Relaxed structures from a DFT study of Ir(cyclo[CH2CHCHCHCHCH]) adsorbed on Ir(211)

They can include metastable forms and reference structures, such as a clean host or a free molecule. Learned potentials proposed many of the starting structures, and made any amorphous part.

A slab (C6H7Ir73), relaxed in rev-vdW-DF2 with the first 36 atoms held:
86
Lattice="10.5678 0 0 -2.1136 10.3543 0 0 0 25" pbc="T T F"
Ir 9.511 0.863 6
Ir 7.397 2.589 6
Ir 5.284 4.314 6
Ir 3.17 6.04 6
Ir 1.057 7.766 6
Ir -1.057 9.492 6
Ir 3.523 0 6.788
Ir 1.409 1.726 6.788
Ir -0.705 3.451 6.788
Ir 7.75 5.177 6.788
Ir 5.636 6.903 6.788
Ir 3.523 8.629 6.788
Ir 5.988 0.863 7.575
Ir 3.875 2.589 7.575
Ir 1.761 4.314 7.575
Ir -0.352 6.04 7.575
Ir 8.102 7.766 7.575
Ir 5.988 9.492 7.575
Ir 0 0 8.363
Ir 8.454 1.726 8.363
Ir 6.341 3.451 8.363
Ir 4.227 5.177 8.363
Ir 2.114 6.903 8.363
Ir 0 8.629 8.363
Ir 2.466 0.863 9.151
Ir 0.352 2.589 9.151
Ir 8.806 4.314 9.151
Ir 6.693 6.04 9.151
Ir 4.579 7.766 9.151
Ir 2.466 9.492 9.151
Ir 7.045 0 9.938
Ir 4.932 1.726 9.938
Ir 2.818 3.451 9.938
Ir 0.705 5.177 9.938
Ir -1.409 6.903 9.938
Ir 7.045 8.629 9.938
Ir 9.499 0.842 10.694
Ir 7.39 2.563 10.715
Ir 5.268 4.295 10.719
Ir 3.147 6.024 10.713
Ir 1.047 7.75 10.708
Ir -1.069 9.473 10.719
Ir 1.391 1.704 11.466
Ir 9.842 3.431 11.481
Ir 7.734 5.146 11.471
Ir 5.615 6.887 11.458
Ir 3.504 8.611 11.457
Ir 1.394 10.332 11.456
Ir 5.987 0.868 12.251
Ir 3.876 2.59 12.275
Ir 1.787 4.299 12.3
Ir -0.343 6.041 12.252
Ir 8.115 7.775 12.255
Ir 5.987 9.511 12.263
Ir 10.552 0.006 13.129
Ir 6.325 3.482 13.084
Ir 4.229 5.183 13.089
Ir 0 8.628 13.145
Ir 8.49 1.728 13.195
Ir 2.116 6.906 13.156
Ir 2.433 0.837 13.761
Ir 0.369 2.576 13.801
Ir 6.68 6.074 13.786
Ir 4.566 7.752 13.776
Ir 2.455 9.462 13.77
Ir 8.774 4.3 13.879
Ir 0.635 5.118 14.505
Ir 9.1 6.84 14.503
Ir 6.981 8.57 14.504
Ir 4.91 10.308 14.526
Ir 4.855 1.595 14.567
Ir 2.843 3.446 14.598
Ir 7.18 2.557 15.306
H 5.38 5.324 15.78
C 3.72 4.109 16.515
C 5.127 4.676 16.648
C 4.63 1.761 16.677
C 3.497 2.707 16.651
C 6.246 3.684 16.927
H 2.94 4.774 16.899
H 2.534 2.335 17.012
H 4.388 0.774 17.084
C 5.965 2.289 17.068
H 7.062 4.101 17.526
H 5.101 5.381 17.501
H 6.562 1.671 17.75

A slab (C6H7Ir73), relaxed in rev-vdW-DF2 with the first 36 atoms held:
86
Lattice="10.5678 0 0 -2.1136 10.3543 0 0 0 25" pbc="T T F"
Ir 9.511 0.863 6
Ir 7.397 2.589 6
Ir 5.284 4.314 6
Ir 3.17 6.04 6
Ir 1.057 7.766 6
Ir -1.057 9.492 6
Ir 3.523 0 6.788
Ir 1.409 1.726 6.788
Ir -0.705 3.451 6.788
Ir 7.75 5.177 6.788
Ir 5.636 6.903 6.788
Ir 3.523 8.629 6.788
Ir 5.988 0.863 7.575
Ir 3.875 2.589 7.575
Ir 1.761 4.314 7.575
Ir -0.352 6.04 7.575
Ir 8.102 7.766 7.575
Ir 5.988 9.492 7.575
Ir 0 0 8.363
Ir 8.454 1.726 8.363
Ir 6.341 3.451 8.363
Ir 4.227 5.177 8.363
Ir 2.114 6.903 8.363
Ir 0 8.629 8.363
Ir 2.466 0.863 9.151
Ir 0.352 2.589 9.151
Ir 8.806 4.314 9.151
Ir 6.693 6.04 9.151
Ir 4.579 7.766 9.151
Ir 2.466 9.492 9.151
Ir 7.045 0 9.938
Ir 4.932 1.726 9.938
Ir 2.818 3.451 9.938
Ir 0.705 5.177 9.938
Ir -1.409 6.903 9.938
Ir 7.045 8.629 9.938
Ir 9.501 0.844 10.714
Ir 7.387 2.563 10.696
Ir 5.272 4.289 10.718
Ir 3.157 6.022 10.716
Ir 1.035 7.751 10.712
Ir -1.065 9.478 10.711
Ir 1.394 1.701 11.461
Ir 9.848 3.426 11.466
Ir 7.724 5.15 11.473
Ir 5.622 6.872 11.471
Ir 3.501 8.611 11.454
Ir 1.39 10.34 11.46
Ir 5.98 0.882 12.261
Ir 3.843 2.603 12.276
Ir 1.768 4.316 12.262
Ir -0.337 6.037 12.284
Ir 8.107 7.768 12.252
Ir 6.007 9.501 12.253
Ir 8.452 1.725 13.124
Ir 6.361 3.44 13.144
Ir 4.212 5.223 13.107
Ir 2.12 6.903 13.106
Ir 0 0.004 13.159
Ir 0.001 8.633 13.151
Ir 2.458 0.833 13.779
Ir 0.347 2.566 13.773
Ir 8.801 4.291 13.79
Ir 4.567 7.796 13.777
Ir 2.458 9.475 13.781
Ir 6.671 6.017 13.869
Ir 4.918 1.662 14.509
Ir 0.623 5.133 14.519
Ir 9.096 6.823 14.502
Ir 6.982 8.558 14.501
Ir 4.88 10.291 14.5
Ir 2.785 3.432 14.619
Ir 5.271 4.193 15.329
H 2.751 6.645 15.925
C 2.199 4.604 16.433
H 1.12 4.653 16.705
C 2.978 5.88 16.687
C 2.826 3.33 16.751
C 4.468 5.678 16.792
H 5.062 6.593 16.856
H 2.209 2.494 17.094
C 4.254 3.308 17.142
C 4.987 4.506 17.416
H 4.642 2.354 17.509
H 2.622 6.307 17.65
H 5.923 4.493 17.981

A slab (C6H7Ir73), relaxed in rev-vdW-DF2 with the first 36 atoms held:
86
Lattice="10.5678 0 0 -2.1136 10.3543 0 0 0 25" pbc="T T F"
Ir 9.511 0.863 6
Ir 7.397 2.589 6
Ir 5.284 4.314 6
Ir 3.17 6.04 6
Ir 1.057 7.766 6
Ir -1.057 9.492 6
Ir 3.523 0 6.788
Ir 1.409 1.726 6.788
Ir -0.705 3.451 6.788
Ir 7.75 5.177 6.788
Ir 5.636 6.903 6.788
Ir 3.523 8.629 6.788
Ir 5.988 0.863 7.575
Ir 3.875 2.589 7.575
Ir 1.761 4.314 7.575
Ir -0.352 6.04 7.575
Ir 8.102 7.766 7.575
Ir 5.988 9.492 7.575
Ir 0 0 8.363
Ir 8.454 1.726 8.363
Ir 6.341 3.451 8.363
Ir 4.227 5.177 8.363
Ir 2.114 6.903 8.363
Ir 0 8.629 8.363
Ir 2.466 0.863 9.151
Ir 0.352 2.589 9.151
Ir 8.806 4.314 9.151
Ir 6.693 6.04 9.151
Ir 4.579 7.766 9.151
Ir 2.466 9.492 9.151
Ir 7.045 0 9.938
Ir 4.932 1.726 9.938
Ir 2.818 3.451 9.938
Ir 0.705 5.177 9.938
Ir -1.409 6.903 9.938
Ir 7.045 8.629 9.938
Ir 9.498 0.837 10.705
Ir 7.381 2.57 10.721
Ir 5.266 4.297 10.716
Ir 3.162 6.024 10.711
Ir 1.048 7.744 10.717
Ir -1.068 9.469 10.692
Ir 1.39 1.707 11.47
Ir 9.846 3.425 11.469
Ir 7.732 5.167 11.46
Ir 5.615 6.887 11.456
Ir 3.509 8.61 11.455
Ir 1.395 10.331 11.466
Ir 5.994 0.87 12.29
Ir 3.904 2.577 12.297
Ir 1.765 4.306 12.256
Ir -0.34 6.048 12.257
Ir 8.093 7.785 12.265
Ir 5.964 9.508 12.274
Ir 8.449 1.754 13.066
Ir 6.359 3.458 13.104
Ir 2.12 6.891 13.146
Ir -0.005 8.622 13.126
Ir -2.059 10.337 13.103
Ir 4.24 5.173 13.161
Ir 2.463 0.856 13.787
Ir 8.794 4.346 13.796
Ir 6.689 6.045 13.784
Ir 4.571 7.721 13.766
Ir 2.42 9.455 13.752
Ir 0.323 2.552 13.878
Ir 2.742 3.393 14.501
Ir 0.645 5.11 14.503
Ir 9.102 6.851 14.507
Ir 7.048 8.64 14.535
Ir 4.937 1.716 14.58
Ir 4.824 10.167 14.677
Ir 9.306 0.894 15.265
H 7.678 3.176 16.186
C 5.718 2.319 16.535
C 5.03 1.066 16.627
C 3.726 10.194 16.625
H 5.153 3.216 16.808
H 3.206 9.247 16.794
C 8.021 1.136 16.929
C 7.202 2.441 16.862
C 5.132 10.24 16.859
H 4.012 1.001 17.02
H 5.613 9.332 17.23
H 8.75 1.138 17.762
H 7.25 2.915 17.863

A slab (C6H7Ir73), relaxed in rev-vdW-DF2 with the first 36 atoms held:
86
Lattice="10.5678 0 0 -2.1136 10.3543 0 0 0 25" pbc="T T F"
Ir 9.511 0.863 6
Ir 7.397 2.589 6
Ir 5.284 4.314 6
Ir 3.17 6.04 6
Ir 1.057 7.766 6
Ir -1.057 9.492 6
Ir 3.523 0 6.788
Ir 1.409 1.726 6.788
Ir -0.705 3.451 6.788
Ir 7.75 5.177 6.788
Ir 5.636 6.903 6.788
Ir 3.523 8.629 6.788
Ir 5.988 0.863 7.575
Ir 3.875 2.589 7.575
Ir 1.761 4.314 7.575
Ir -0.352 6.04 7.575
Ir 8.102 7.766 7.575
Ir 5.988 9.492 7.575
Ir 0 0 8.363
Ir 8.454 1.726 8.363
Ir 6.341 3.451 8.363
Ir 4.227 5.177 8.363
Ir 2.114 6.903 8.363
Ir 0 8.629 8.363
Ir 2.466 0.863 9.151
Ir 0.352 2.589 9.151
Ir 8.806 4.314 9.151
Ir 6.693 6.04 9.151
Ir 4.579 7.766 9.151
Ir 2.466 9.492 9.151
Ir 7.045 0 9.938
Ir 4.932 1.726 9.938
Ir 2.818 3.451 9.938
Ir 0.705 5.177 9.938
Ir -1.409 6.903 9.938
Ir 7.045 8.629 9.938
Ir 9.501 0.843 10.715
Ir 7.385 2.566 10.7
Ir 5.267 4.295 10.717
Ir 3.149 6.023 10.709
Ir 1.042 7.751 10.715
Ir -1.065 9.482 10.712
Ir 1.399 1.708 11.46
Ir 9.85 3.429 11.46
Ir 7.728 5.158 11.465
Ir 5.617 6.877 11.47
Ir 3.502 8.611 11.465
Ir 1.39 10.341 11.462
Ir 5.977 0.878 12.269
Ir 3.869 2.593 12.271
Ir 1.784 4.301 12.287
Ir -0.342 6.047 12.264
Ir 8.101 7.768 12.25
Ir 5.996 9.497 12.261
Ir 8.452 1.72 13.128
Ir 6.391 3.413 13.076
Ir 4.2 5.195 13.119
Ir 2.12 6.903 13.126
Ir 0.006 0.002 13.156
Ir 0.007 8.632 13.151
Ir 2.451 0.838 13.762
Ir 0.33 2.579 13.772
Ir 8.804 4.303 13.785
Ir 4.562 7.779 13.793
Ir 2.464 9.492 13.781
Ir 6.668 6.015 13.873
Ir 0.622 5.133 14.5
Ir 9.097 6.825 14.498
Ir 6.978 8.563 14.501
Ir 4.89 10.288 14.506
Ir 4.918 1.7 14.606
Ir 2.734 3.433 14.673
Ir 5.268 4.308 15.271
H 2.16 1.458 16.568
C 2.887 2.275 16.578
C 4.308 1.891 16.684
C 2.425 3.607 16.827
H 1.357 3.709 17.044
H 4.507 0.903 17.116
C 5.228 2.976 17.061
H 3.082 5.63 17.22
H 6.251 2.685 17.312
C 4.786 4.306 17.346
C 3.314 4.601 17.541
H 5.474 4.956 17.9
H 3.079 4.56 18.628

A slab (C6H7Ir73), relaxed in rev-vdW-DF2 with the first 36 atoms held:
86
Lattice="10.5678 0 0 -2.1136 10.3543 0 0 0 25" pbc="T T F"
Ir 9.511 0.863 6
Ir 7.397 2.589 6
Ir 5.284 4.314 6
Ir 3.17 6.04 6
Ir 1.057 7.766 6
Ir -1.057 9.492 6
Ir 3.523 0 6.788
Ir 1.409 1.726 6.788
Ir -0.705 3.451 6.788
Ir 7.75 5.177 6.788
Ir 5.636 6.903 6.788
Ir 3.523 8.629 6.788
Ir 5.988 0.863 7.575
Ir 3.875 2.589 7.575
Ir 1.761 4.314 7.575
Ir -0.352 6.04 7.575
Ir 8.102 7.766 7.575
Ir 5.988 9.492 7.575
Ir 0 0 8.363
Ir 8.454 1.726 8.363
Ir 6.341 3.451 8.363
Ir 4.227 5.177 8.363
Ir 2.114 6.903 8.363
Ir 0 8.629 8.363
Ir 2.466 0.863 9.151
Ir 0.352 2.589 9.151
Ir 8.806 4.314 9.151
Ir 6.693 6.04 9.151
Ir 4.579 7.766 9.151
Ir 2.466 9.492 9.151
Ir 7.045 0 9.938
Ir 4.932 1.726 9.938
Ir 2.818 3.451 9.938
Ir 0.705 5.177 9.938
Ir -1.409 6.903 9.938
Ir 7.045 8.629 9.938
Ir 9.49 0.846 10.722
Ir 7.375 2.574 10.695
Ir 5.268 4.3 10.715
Ir 3.159 6.029 10.713
Ir 1.048 7.743 10.712
Ir -1.068 9.47 10.711
Ir 1.383 1.704 11.468
Ir 9.843 3.42 11.472
Ir 7.727 5.157 11.466
Ir 5.617 6.884 11.462
Ir 3.511 8.607 11.462
Ir 1.395 10.329 11.455
Ir 6.005 0.86 12.258
Ir 3.881 2.607 12.254
Ir 1.767 4.316 12.252
Ir -0.354 6.047 12.271
Ir 8.101 7.772 12.26
Ir 6.009 9.462 12.281
Ir 8.439 1.748 13.145
Ir 6.341 3.449 13.124
Ir 2.113 6.904 13.148
Ir -0.006 8.636 13.113
Ir -2.078 10.343 13.111
Ir 4.232 5.18 13.157
Ir 2.492 0.849 13.78
Ir 8.79 4.309 13.789
Ir 6.68 6.036 13.778
Ir 4.551 7.756 13.784
Ir 2.449 9.479 13.782
Ir 0.344 2.561 13.86
Ir 4.877 1.66 14.499
Ir 2.766 3.371 14.503
Ir 0.645 5.099 14.5
Ir 9.145 6.818 14.498
Ir 4.863 10.333 14.511
Ir 7.015 8.574 14.645
Ir 9.378 0.826 15.329
C 8.185 8.647 16.495
H -0.829 10.213 16.454
H 8.953 7.854 16.602
C -1.893 10.039 16.631
C 6.81 8.338 16.787
H 6.572 7.297 17.025
H 4.915 9.318 17.135
C 8.61 0.43 17.323
C 10.03 0.662 17.347
C 5.961 9.376 17.486
H 7.968 1.224 17.718
H -0.077 1.564 17.755
H 5.933 9.132 18.57
